Relaxed surfaces of Sc5TiN6 (C2/m)

Miller indices refer to the conventional cell with roughly a = 5.5 Å, b = 9.5 Å, c = 5.5 Å, beta = 109.5°. A slab's termination, or an adsorbate's site, needn't be the most stable one. Unless it was free, the lattice is the bulk crystal's, which may come from another functional.

A (131) slab (30 N, 25 Sc and 5 Ti atoms), relaxed in r2SCAN:
60
Lattice="7.0246 0 0 2.8106 8.4325 0 0 0 23.9074" pbc="T T F"
N 0.718 2.114 7.497
N 3.538 3.597 7.532
N 6.238 4.955 7.538
N 2.193 6.291 7.525
N 4.898 7.652 7.543
N 4.907 0.698 7.603
Sc 2.811 1.407 7.557
Sc 5.618 2.832 7.554
Sc 1.438 4.226 7.558
Sc 6.996 7.018 7.561
Sc 2.817 8.413 7.553
Ti 4.216 5.62 7.716
N 6.969 0.021 9.711
Ti 4.926 0.702 9.721
N 2.862 1.386 9.699
Sc 7.723 2.109 9.731
N 5.607 2.756 9.709
N 4.218 5.624 9.665
N 7.04 7.079 9.708
Sc 3.505 3.494 9.756
N 8.426 4.216 9.757
Sc 6.345 4.91 9.754
Sc 9.112 6.332 9.753
Sc 4.925 7.749 9.756
N 4.922 0.704 11.894
N 7.742 2.165 11.949
Sc 5.622 2.808 11.938
Sc 0 0 11.954
Sc 2.811 1.403 11.955
N 3.461 3.535 11.956
Ti 1.405 4.216 11.954
N 6.374 4.898 11.952
Sc 4.214 5.625 11.969
N 2.093 6.267 11.958
Sc 7.024 7.03 11.953
N 4.913 7.728 12.014
Sc 4.91 0.683 14.151
N 2.795 1.353 14.199
Sc 0.723 2.101 14.154
N 5.617 2.809 14.243
Sc 3.491 3.523 14.153
N 1.409 4.216 14.15
Sc 6.33 4.938 14.152
N 4.228 5.677 14.198
Sc 2.112 6.323 14.176
N 6.973 7.047 14.209
Ti 4.909 7.73 14.187
N 2.866 8.412 14.196
Ti 5.62 2.812 16.192
Sc 2.84 1.415 16.346
Sc 8.397 4.207 16.35
N 4.928 7.734 16.305
Sc 7.018 0.019 16.355
N 4.937 0.781 16.364
N 7.642 2.142 16.382
N 3.598 3.478 16.369
N 6.297 4.836 16.375
Sc 4.217 5.6 16.354
N 9.117 6.319 16.411
Sc 7.024 7.026 16.35

A (10-1) slab (30 N, 25 Sc and 5 Ti atoms), relaxed in r2SCAN:
60
Lattice="6.2823 0 0 0 9.4258 0 0 0 23.9135" pbc="T T F"
N 3.125 0 7.499
N 3.198 3.205 7.543
N 6.225 3.204 7.529
N 3.198 6.221 7.543
N 6.225 6.222 7.529
N 0.012 0 7.609
Sc 1.571 1.564 7.56
Sc 4.712 1.593 7.556
Sc 1.569 4.713 7.564
Sc 4.712 7.832 7.556
Sc 1.571 7.862 7.56
Ti 4.709 4.713 7.714
Sc 3.146 0 9.736
Ti 6.273 0 9.725
N 1.536 1.534 9.702
N 4.752 1.526 9.715
N 4.707 4.713 9.665
N 1.536 7.891 9.702
N 4.752 7.9 9.715
Sc 0.016 3.128 9.755
Sc 3.125 3.13 9.755
N 1.575 4.713 9.773
Sc 0.016 6.298 9.755
Sc 3.125 6.296 9.755
N 6.279 0 11.897
N 3.147 0 12.017
Sc 1.572 1.56 11.957
Sc 4.713 1.564 11.957
N 0.038 3.185 11.959
N 3.106 3.185 11.954
Ti 1.572 4.713 11.957
Sc 4.713 4.713 11.957
N 0.038 6.24 11.959
N 3.106 6.24 11.954
Sc 1.572 7.866 11.957
Sc 4.713 7.862 11.957
N 1.569 4.713 14.14
Ti 3.153 0 14.189
Sc 6.28 0 14.178
N 1.607 1.534 14.211
N 4.674 1.526 14.199
Sc 0.019 3.13 14.159
Sc 3.128 3.128 14.159
N 4.719 4.713 14.249
Sc 0.019 6.296 14.159
Sc 3.128 6.298 14.159
N 1.607 7.891 14.211
N 4.674 7.9 14.199
Ti 4.717 4.713 16.2
N 3.131 0 16.305
Sc 1.575 4.713 16.349
N 0.019 0 16.415
Sc 1.573 1.564 16.354
Sc 4.714 1.593 16.357
N 3.201 3.204 16.384
N 6.228 3.205 16.371
N 3.201 6.222 16.384
N 6.228 6.221 16.371
Sc 4.714 7.832 16.357
Sc 1.573 7.862 16.354
